Relaxed structures: F-43m AlSb(110) on F-43m ScPdSb(110)

1 cell of AlSb(110) on 1 of ScPdSb(110), with [1-10] along [1-10]; the film is strained by +2.6% and +2.6% in the plane and −1.5% along its normal. The learned potential PET-MAD placed the film on the substrate, for up to three pairs of terminations. DFT then relaxed up to 6 Å on each side of the interface, with the rest of the substrate held and the rest of the film rigid, and the same atoms of each slab alone.

The interface (11 Al, 10 Pd, 21 Sb and 10 Sc atoms), relaxed in r2SCAN+rVV10:
52
Lattice="4.4745 0 0 0 6.3279 0 0 0 57.6" pbc="T T F"
Sb 2.245 6.231 6.756
Pd 0.005 1.503 7.021
Sc 2.242 3.106 7.041
Sb 0.001 3.171 9.142
Sc 0.003 6.318 9.115
Pd 2.237 4.744 9.177
Sb 2.237 0 11.383
Pd 0 1.582 11.383
Sc 2.237 3.164 11.383
Sc 0 0 13.62
Sb 0 3.164 13.62
Pd 2.237 4.746 13.62
Sb 2.237 0 15.857
Pd 0 1.582 15.857
Sc 2.237 3.164 15.857
Sc 0 0 18.094
Sb 0 3.164 18.094
Pd 2.237 4.746 18.094
Sb 2.237 0 20.331
Pd 0 1.582 20.331
Sc 2.237 3.164 20.331
Sb 4.473 3.165 22.562
Pd 2.236 4.741 22.561
Sc 4.473 6.322 22.552
Sb 2.234 0.007 24.766
Pd 4.471 1.574 24.785
Sc 2.233 3.162 24.817
Sb 4.469 3.192 27.018
Pd 2.232 4.793 26.972
Sc 4.469 6.314 26.968
Sb 2.229 0.122 29.184
Al 4.466 1.805 29.312
Sb 4.462 3.394 31.423
Al 2.224 4.925 31.365
Sb 2.221 0.198 33.523
Al 4.458 1.738 33.539
Sb 4.457 3.365 35.674
Al 2.222 4.913 35.673
Sb 2.22 0.201 37.82
Al 4.459 1.749 37.82
Sb 4.457 3.365 39.967
Al 2.222 4.913 39.966
Sb 2.22 0.201 42.113
Al 4.459 1.749 42.113
Sb 4.457 3.365 44.26
Al 2.222 4.913 44.259
Sb 2.226 0.185 46.415
Al 4.463 1.742 46.399
Sb 4.463 3.41 48.53
Al 2.228 4.951 48.625
Al 4.457 1.305 50.128
Sb 2.22 0.059 50.888

The strained slab of F-43m AlSb(110) alone (11 Al and 11 Sb atoms), relaxed in r2SCAN+rVV10:
22
Lattice="4.4745 0 0 0 6.3279 0 0 0 35.84" pbc="T T F"
Sb 2.209 0.045 7.002
Al 4.447 1.292 7.76
Al 2.219 4.94 9.263
Sb 4.455 3.399 9.358
Sb 2.218 0.178 11.47
Al 4.455 1.732 11.487
Sb 4.449 3.357 13.624
Al 2.213 4.906 13.623
Sb 2.211 0.194 15.77
Al 4.45 1.742 15.77
Sb 4.449 3.357 17.917
Al 2.213 4.906 17.916
Sb 2.211 0.194 20.063
Al 4.45 1.742 20.063
Sb 4.449 3.357 22.21
Al 2.213 4.906 22.209
Al 4.455 1.734 24.349
Sb 2.217 0.178 24.365
Sb 4.454 3.403 26.48
Al 2.219 4.943 26.575
Al 4.449 1.297 28.078
Sb 2.211 0.051 28.838
